Relaxed structures: amorphous C at 3.464 g/cm³

A learned potential made each cell by melting and quenching, and DFT then relaxed it at 0 K.

A cell of the glass, at a fixed density (C100), relaxed in r2SCAN+rVV10:
100
Lattice="8.3192 0 0 0 8.3192 0 0 0 8.3192" pbc="T T T"
C 4.635 0.067 0.129
C 1.565 1.865 0.123
C 8.059 6.852 0.071
C 1.798 7.751 0.106
C 6.658 4.331 0.337
C 8.169 4.273 0.298
C 7.306 1.95 0.391
C 3.648 6.374 0.431
C 0.428 8.146 0.454
C 2.848 4.109 0.591
C 5.896 8.008 0.621
C 4.146 3.527 0.943
C 4.94 5.922 0.924
C 3.616 0.753 0.991
C 0.24 5.706 0.99
C 4.356 2.054 1.212
C 8.202 2.893 1.203
C 2.553 7.027 1.182
C 6.543 0.945 1.281
C 1.039 1.926 1.555
C 4.788 4.657 1.688
C 5.55 7.027 1.745
C 6.18 4.33 1.82
C 1.667 5.948 1.764
C 0.441 0.393 1.886
C 5.546 1.782 2.02
C 2.399 4.63 2.029
C 3.209 8.043 2.155
C 7.922 6.021 2.346
C 7.373 0.386 2.374
C 6.206 3.064 2.488
C 7.682 3.244 2.511
C 6.836 7.093 2.582
C 4.402 7.316 2.713
C 3.823 4.726 2.791
C 7.383 4.744 2.793
C 1.508 2.389 2.91
C 1.698 3.799 2.972
C 0.91 6.453 2.973
C 0.987 7.991 3.186
C 5.165 1.24 3.351
C 2.38 0.132 3.461
C 4.004 6.024 3.508
C 0.046 2.468 3.555
C 7.526 1.223 3.722
C 2.486 1.603 3.786
C 5.094 8.109 3.758
C 3.937 1.988 3.901
C 5.666 3.332 3.854
C 4.139 3.518 3.88
C 6.261 7.093 3.992
C 6.199 1.858 4.261
C 1.315 4.246 4.287
C 7.422 4.71 4.315
C 1.273 5.785 4.265
C 5.301 5.882 4.422
C 0.057 0.156 4.45
C 2.761 6.322 4.507
C 6.027 4.533 4.631
C 8.267 3.491 4.688
C 2.858 7.779 4.763
C 8.165 5.875 5.031
C 7.389 7.255 5.005
C 4.324 8.253 5.005
C 3.494 4.109 5.235
C 4.377 1.421 5.322
C 2.066 1.983 5.258
C 2.09 3.564 5.394
C 0.936 0.822 5.587
C 3.296 5.597 5.62
C 5.886 1.697 5.707
C 4.701 6.099 5.844
C 5.749 4.08 6.01
C 2.022 8.115 6.038
C 3.299 1.721 6.22
C 7.933 2.961 6.181
C 4.971 7.508 6.151
C 6.758 0.759 6.419
C 4.336 3.861 6.389
C 8.142 5.454 6.432
C 6.515 7.663 6.401
C 8.178 1.366 6.523
C 6.462 2.943 6.473
C 1.677 4.077 6.771
C 5.213 5.133 6.835
C 2.987 0.51 6.934
C 2.394 5.5 6.863
C 1.631 6.993 6.997
C 0.188 4.138 7.051
C 0.311 6.505 7.134
C 3.724 2.782 7.188
C 4.208 8.068 7.236
C 2.317 3.173 7.861
C 6.616 7.011 7.94
C 0.167 1.242 7.969
C 6.271 2.907 7.991
C 3.088 5.314 8.07
C 5.888 5.585 8.086
C 2.49 0.736 8.294
C 4.784 2.66 8.254

A cell of the glass, at a fixed density (C100), relaxed in r2SCAN+rVV10:
100
Lattice="8.3192 0 0 0 8.3192 0 0 0 8.3192" pbc="T T T"
C 3.855 3.493 0.045
C 0.606 6.741 0.034
C 0.208 3.138 0.105
C 6.468 6.056 0.105
C 3.682 7.522 0.43
C 0.612 0.737 0.486
C 5.915 2.369 0.619
C 2.424 4.095 0.585
C 5.034 1.168 0.66
C 6.892 7.372 0.85
C 5.068 3.615 0.95
C 8.245 4.443 0.915
C 3.517 1.49 1.124
C 5.855 5.043 1.114
C 2.876 5.408 1.109
C 0.162 2.051 1.156
C 5.828 8.317 1.335
C 2.889 0.14 1.361
C 0.879 6.94 1.493
C 1.426 0.032 1.594
C 4.704 7.364 1.615
C 6.987 2.13 1.658
C 1.343 4.478 1.82
C 7.113 4.612 1.885
C 1.737 5.937 2.04
C 4.986 5.921 2.111
C 7.769 7.018 2.114
C 4.493 3.508 2.317
C 3.832 4.959 2.301
C 6.612 0.817 2.41
C 3.575 2.268 2.414
C 3.773 8.134 2.548
C 0.809 2.096 2.615
C 6.969 3.337 2.613
C 0.863 0.625 2.911
C 7.248 5.785 2.878
C 7.8 8.306 2.928
C 2.207 2.585 3.131
C 4.259 1.094 3.224
C 1.834 4.025 3.21
C 5.663 3.44 3.384
C 5.757 5.967 3.39
C 8.126 2.969 3.514
C 2.271 6.284 3.545
C 3.141 7.417 3.54
C 5.727 1.021 3.6
C 3.017 4.949 3.567
C 0.621 4.134 4.113
C 5.492 4.684 4.192
C 7.909 5.389 4.171
C 5.888 2.288 4.354
C 7.635 8.083 4.38
C 1.338 0.79 4.487
C 2.364 1.879 4.52
C 3.709 1.195 4.594
C 5.561 6.914 4.62
C 7.479 2.292 4.724
C 6.173 8.247 4.675
C 3.965 4.666 4.795
C 0.004 6.73 4.846
C 3.355 8.056 4.814
C 1.482 6.663 4.951
C 8.283 0.993 5.052
C 6.667 4.961 5.064
C 4.72 2.148 5.377
C 4.265 7.082 5.393
C 2.014 8.017 5.362
C 1.001 3.657 5.52
C 2.309 2.794 5.714
C 3.815 3.424 5.716
C 3.576 5.781 5.815
C 6.308 6.194 5.754
C 7.932 3.094 5.91
C 7.084 4.255 6.225
C 2.024 5.849 6.159
C 7.673 6.663 6.157
C 6.023 0.209 6.251
C 0.026 0.965 6.577
C 5.401 1.537 6.611
C 1.166 4.661 6.565
C 4.918 7.573 6.66
C 8.108 5.28 6.824
C 2.25 8.136 6.919
C 7.468 8.097 6.881
C 5.937 3.785 7.02
C 4.429 4.048 7.067
C 5.524 6.264 7.112
C 2.125 2.305 7.216
C 7.766 2.338 7.164
C 4.208 5.525 7.15
C 1.331 0.968 7.392
C 6.309 2.458 7.444
C 1.916 6.719 7.449
C 3.813 8.213 7.429
C 4.401 1.199 7.621
C 1.511 3.629 7.796
C 3.377 2.143 8.074
C 7.974 5.568 8.229
C 3.197 6.237 8.266
C 7.94 7.936 8.293

A cell of the glass, at a fixed density (C100), relaxed in r2SCAN+rVV10:
100
Lattice="8.3192 0 0 0 8.3192 0 0 0 8.3192" pbc="T T T"
C 8.314 1.727 0.121
C 1.978 0.236 0.241
C 4.217 6.301 0.164
C 2.416 2.973 0.336
C 3.52 0.467 0.64
C 7.024 2.292 0.632
C 5.567 1.542 0.717
C 1.866 7.114 0.69
C 2.605 4.457 0.763
C 5.867 0.096 0.883
C 5.014 3.987 0.939
C 0.314 6.536 0.871
C 0.338 4.96 1.036
C 6.245 4.975 1.049
C 4.495 7.598 0.994
C 0.995 1.103 1.061
C 4.002 5.046 1.125
C 2.029 2.141 1.5
C 7.449 4.444 1.723
C 5.076 2.587 1.794
C 1.58 4.61 1.826
C 7.387 3.001 1.945
C 3.063 1.185 1.991
C 2.498 7.05 2.131
C 6.486 0.173 2.174
C 6 5.836 2.279
C 0.668 0.365 2.395
C 4.465 5.644 2.438
C 4.039 7.081 2.387
C 8.265 7.214 2.355
C 1.54 3.12 2.5
C 2.158 0.06 2.701
C 6.194 2.726 2.748
C 6.709 7.173 2.709
C 4.098 1.952 2.779
C 1.855 5.812 2.761
C 0.201 2.804 2.984
C 6.971 4.948 3.063
C 6.327 1.289 3.236
C 0.65 6.394 3.449
C 0.304 1.368 3.599
C 3.948 4.743 3.571
C 4.95 1.029 3.673
C 4.632 7.881 3.673
C 3.63 3.042 3.75
C 6.177 3.898 3.761
C 2.22 2.898 3.854
C 2.616 5.288 3.872
C 8.018 5.328 4.041
C 6.104 7.228 4.121
C 2.237 0.116 4.16
C 0.339 3.927 4.203
C 7.309 1.106 4.375
C 1.602 1.436 4.469
C 1.768 4.186 4.476
C 5.096 4.761 4.469
C 1.294 7.215 4.613
C 3.632 8.233 4.775
C 5.872 6.031 5.011
C 2.433 6.23 5.062
C 7.003 8.055 5.077
C 4.466 1.253 5.201
C 3.962 2.72 5.242
C 6.392 3.419 5.178
C 7.209 2.217 5.414
C 7.361 5.569 5.447
C 0.072 3.23 5.542
C 5.008 3.788 5.584
C 0.141 7.54 5.625
C 3.576 7.115 5.73
C 1.979 4.983 5.766
C 1.408 1.326 5.992
C 7.329 4.23 5.971
C 5.108 6.729 6.149
C 1.345 2.694 6.436
C 2.928 3.016 6.419
C 0.462 0.346 6.488
C 5.287 0.986 6.516
C 8.236 6.344 6.529
C 5.966 7.976 6.453
C 6.646 1.801 6.73
C 3.077 4.481 6.664
C 4.596 4.512 6.84
C 2.79 7.463 6.867
C 1.877 0.228 7.042
C 1.02 5.248 6.955
C 5.135 5.832 7.336
C 7.699 0.83 7.402
C 7.162 4.237 7.413
C 3.618 2.569 7.725
C 6.415 2.991 7.719
C 2.348 5.188 7.761
C 6.793 7.983 7.833
C 0.968 2.922 7.865
C 4.891 3.493 7.875
C 0.279 4.285 7.915
C 7.54 6.67 7.939
C 4.384 1.325 7.97
C 6.508 5.502 7.998
C 2.816 6.535 7.977

A cell of the glass, at a fixed density (C100), relaxed in r2SCAN+rVV10:
100
Lattice="8.3192 0 0 0 8.3192 0 0 0 8.3192" pbc="T T T"
C 3.77 7.281 0.042
C 2.981 5.907 0.204
C 7.45 4.035 0.265
C 3.305 0.419 0.441
C 5.236 7.07 0.521
C 5.74 0.278 0.636
C 5.007 4.204 0.711
C 1.344 3.146 0.833
C 3.962 3.087 0.762
C 1.995 0.495 1.04
C 7.991 1.062 1.065
C 7.7 6.382 1.099
C 0.049 7.803 1.095
C 6.325 3.737 1.224
C 0.295 4.103 1.314
C 0.683 5.542 1.253
C 4.449 0.699 1.356
C 1.063 1.773 1.42
C 2.662 3.716 1.429
C 3.132 5.241 1.49
C 6.722 1.08 1.762
C 4.529 2.145 1.791
C 4.535 5.127 1.788
C 5.285 6.513 1.875
C 6.002 2.4 1.981
C 6.754 6.104 2.245
C 6.758 4.574 2.433
C 0.739 7.547 2.472
C 4.563 7.836 2.534
C 2.054 8.28 2.462
C 1.162 6.039 2.625
C 2.675 5.956 2.705
C 8.134 4.015 2.76
C 1.297 2.158 2.854
C 2.509 3.182 2.924
C 3.153 7.389 2.934
C 3.949 2.795 3.044
C 4.501 4.37 3.083
C 6.917 0.632 3.194
C 1.954 1.059 3.422
C 6.054 2.71 3.537
C 5.9 4.196 3.545
C 8.056 7.941 3.508
C 0.102 2.697 3.605
C 0.434 5.083 3.641
C 7.171 6.75 3.638
C 5.536 0.051 3.724
C 3.415 5.157 3.836
C 7.182 1.879 3.985
C 4.789 2.345 4.242
C 2.537 4.093 4.274
C 5.991 7.165 4.268
C 3.059 7.386 4.429
C 7.644 5.676 4.466
C 2.419 1.258 4.628
C 1.217 4.434 4.713
C 6.36 4.943 4.711
C 4.858 0.937 4.769
C 0.459 7.994 4.843
C 3.842 6.134 4.912
C 0.638 3.077 5.014
C 1.629 7.284 5.045
C 3.461 0.388 5.079
C 5.395 6.208 5.115
C 7.156 1.641 5.514
C 1.905 2.277 5.542
C 4.488 3.165 5.483
C 3.039 3.409 5.546
C 6.844 4.231 5.912
C 7.99 0.293 5.952
C 7.732 2.982 5.991
C 1.08 5.114 6.01
C 7.936 5.499 5.982
C 5.792 1.361 6.247
C 1.819 6.464 6.215
C 3.318 6.185 6.301
C 3.511 0.305 6.497
C 5.62 6.899 6.526
C 5.538 3.922 6.577
C 5.01 2.564 6.725
C 6.955 7.727 6.747
C 4.052 7.392 6.893
C 1.64 1.786 6.988
C 2.958 3.933 6.966
C 7.889 6.499 7.101
C 0.514 0.763 7.216
C 1.543 4.378 7.252
C 3.634 5.173 7.34
C 3.072 1.289 7.468
C 1.054 6.779 7.472
C 6.413 0.631 7.566
C 3.761 2.645 7.649
C 7.916 2.917 7.565
C 1.069 3.056 7.704
C 5.02 4.857 7.663
C 5.802 6.088 7.8
C 7.692 1.441 7.961
C 7.197 5.723 8.186
C 1.514 5.655 8.289
C 1.026 8.034 8.287

A cell of the glass, at a fixed density (C100), relaxed in r2SCAN+rVV10:
100
Lattice="8.3192 0 0 0 8.3192 0 0 0 8.3192" pbc="T T T"
C 5.075 8.17 0.043
C 6.163 2.179 0.104
C 3.282 1.638 0.166
C 3.959 4.382 0.438
C 4.009 5.856 0.729
C 7.249 4.195 0.975
C 1.882 5.129 1.017
C 2.228 7.728 0.972
C 2.75 3.921 1.054
C 0.548 2.376 1.24
C 6.363 5.294 1.174
C 7.843 1.223 1.281
C 2.798 0.834 1.423
C 6.41 1.572 1.426
C 0.535 7.389 1.407
C 5.411 0.339 1.523
C 4.909 4.82 1.476
C 2.848 6.368 1.478
C 0.002 3.686 1.814
C 1.74 1.806 2.037
C 0.938 4.865 2.075
C 8.295 0.206 2.208
C 2.622 3.066 2.308
C 6.754 6.128 2.287
C 0.106 6.156 2.302
C 4.081 0.917 2.427
C 5.971 7.525 2.476
C 6.375 2.333 2.715
C 4.911 4.469 2.917
C 0.949 0.996 3.046
C 3.807 2.357 2.999
C 3.238 6.369 3.047
C 7.627 3.2 3.055
C 2.135 4.262 3.149
C 7.16 8.238 3.194
C 5.142 2.997 3.282
C 6.159 5.275 3.448
C 3.548 4.911 3.523
C 4.663 7.132 3.45
C 6.94 1.284 3.71
C 0.426 6.339 3.727
C 8.312 1.977 3.769
C 4.21 0.157 3.883
C 1.971 6.898 3.901
C 1.628 0.047 4.025
C 7.243 4.322 4.026
C 7.743 7.459 4.317
C 3.113 2.149 4.421
C 5.518 6.251 4.384
C 2.885 0.644 4.49
C 1.549 4.296 4.513
C 0.197 5.037 4.514
C 5.527 2.747 4.814
C 6.244 1.414 4.978
C 0.548 2.253 5.111
C 1.857 2.925 5.106
C 0.509 8.074 5.126
C 5.124 0.501 5.209
C 3.717 4.755 5.184
C 6.584 6.967 5.16
C 6.62 3.738 5.265
C 2.201 6.566 5.414
C 4.22 2.446 5.479
C 2.363 5.159 5.501
C 4.849 5.597 5.565
C 2.97 0.421 5.903
C 0.436 0.96 5.896
C 0.045 5.578 5.918
C 7.733 2.883 5.959
C 0.884 6.831 6.003
C 5.621 7.737 6.021
C 7.259 1.497 6.141
C 6.102 4.886 6.103
C 4.2 1.139 6.182
C 3.783 3.558 6.23
C 7.065 6.053 6.189
C 3.13 7.333 6.368
C 4.51 6.752 6.527
C 2.394 3.217 6.571
C 1.82 0.799 6.797
C 1.921 4.598 6.799
C 0.496 4.663 7.043
C 8.167 3.334 7.306
C 5.883 4.453 7.449
C 6.212 8.115 7.368
C 6.867 1.105 7.481
C 2.102 2.076 7.544
C 4.546 3.731 7.54
C 1.096 6.897 7.467
C 4.323 1.017 7.649
C 7.034 6.849 7.591
C 2.189 7.786 7.666
C 1.41 5.451 7.926
C 0.702 2.247 8.086
C 6.883 3.517 8.099
C 4.774 6.653 8.098
C 8.123 0.833 8.209
C 4.704 2.348 8.173
C 6.073 5.875 8.197
C 8.312 7.477 8.26

A cell of the glass, at a fixed density (C100), relaxed in r2SCAN+rVV10:
100
Lattice="8.3192 0 0 0 8.3192 0 0 0 8.3192" pbc="T T T"
C 1.253 5.258 0.047
C 3.153 6.691 0.013
C 1.197 0.352 0.269
C 1.935 2.766 0.414
C 3.135 3.575 0.707
C 6.909 5.358 0.722
C 0.161 1.327 0.811
C 5.436 5.148 0.938
C 7.539 3.931 0.98
C 7.597 6.722 1.006
C 6.59 7.983 1.113
C 6.409 2.885 1.228
C 4.09 0.081 1.295
C 4.179 2.818 1.316
C 2.934 7.244 1.298
C 1.353 4.937 1.535
C 1.583 7.826 1.487
C 1.052 2.392 1.589
C 5.278 3.772 1.696
C 7.504 0.722 1.786
C 4.159 1.548 1.81
C 0.394 3.782 1.848
C 2.744 4.565 1.804
C 5.252 7.678 1.941
C 4.91 6.185 1.98
C 3.408 5.99 2.059
C 0.245 6.985 2.087
C 6.831 1.96 2.273
C 0.789 5.778 2.725
C 1.541 0.269 2.755
C 1.673 1.701 2.76
C 8.314 8.286 2.812
C 4.679 1.389 3.115
C 5.44 4.259 3.154
C 0.12 4.372 3.158
C 2.792 4.196 3.333
C 5.082 8.316 3.318
C 7.161 2.524 3.425
C 5.356 5.792 3.378
C 3.022 5.669 3.493
C 6.91 3.963 3.63
C 1.769 6.252 3.812
C 2.21 7.76 3.882
C 4.068 3.636 3.957
C 1.316 3.691 4.027
C 7.72 0.304 4.115
C 1.268 2.181 4.06
C 4.182 2.186 4.09
C 6.439 6.603 4.096
C 3.893 7.715 4.155
C 6.262 8.102 4.245
C 7.993 1.792 4.315
C 4.132 6.229 4.277
C 6.777 4.445 5.001
C 1.616 8.273 5.133
C 1.999 1.432 5.244
C 1.235 5.678 5.237
C 8.291 6.458 5.185
C 0.141 7.926 5.194
C 3.642 1.574 5.281
C 6.907 5.973 5.301
C 4.189 0.198 5.423
C 0.99 4.173 5.398
C 4.126 4.174 5.41
C 5.754 0.421 5.58
C 7.573 2.286 5.645
C 5.566 3.85 5.632
C 3.944 5.696 5.651
C 6.09 2.065 5.756
C 7.838 3.8 5.754
C 2.385 6.083 6.192
C 2.082 7.558 6.36
C 1.727 3.43 6.514
C 8.051 0.068 6.57
C 1.451 1.918 6.551
C 3.296 3.523 6.576
C 3.401 8.135 6.63
C 8.301 1.548 6.683
C 3.997 2.185 6.697
C 6.35 6.491 6.655
C 6.546 8.076 6.788
C 4.896 6.128 6.876
C 5.519 2.447 7.098
C 5.811 3.906 7.076
C 7.309 4.22 7.074
C 0.794 7.694 7.441
C 3.505 1.049 7.508
C 7.269 5.649 7.549
C 4.164 7.248 7.55
C 2.515 5.6 7.694
C 3.502 4.389 7.793
C 4.9 4.913 7.818
C 2.127 1.45 7.936
C 1.136 3.784 7.861
C 7.788 2.021 7.978
C 8.053 3.464 8.02
C 0.182 6.392 8.035
C 4.548 0.197 8.249
C 6.026 0.376 8.179
C 6.307 1.89 8.23
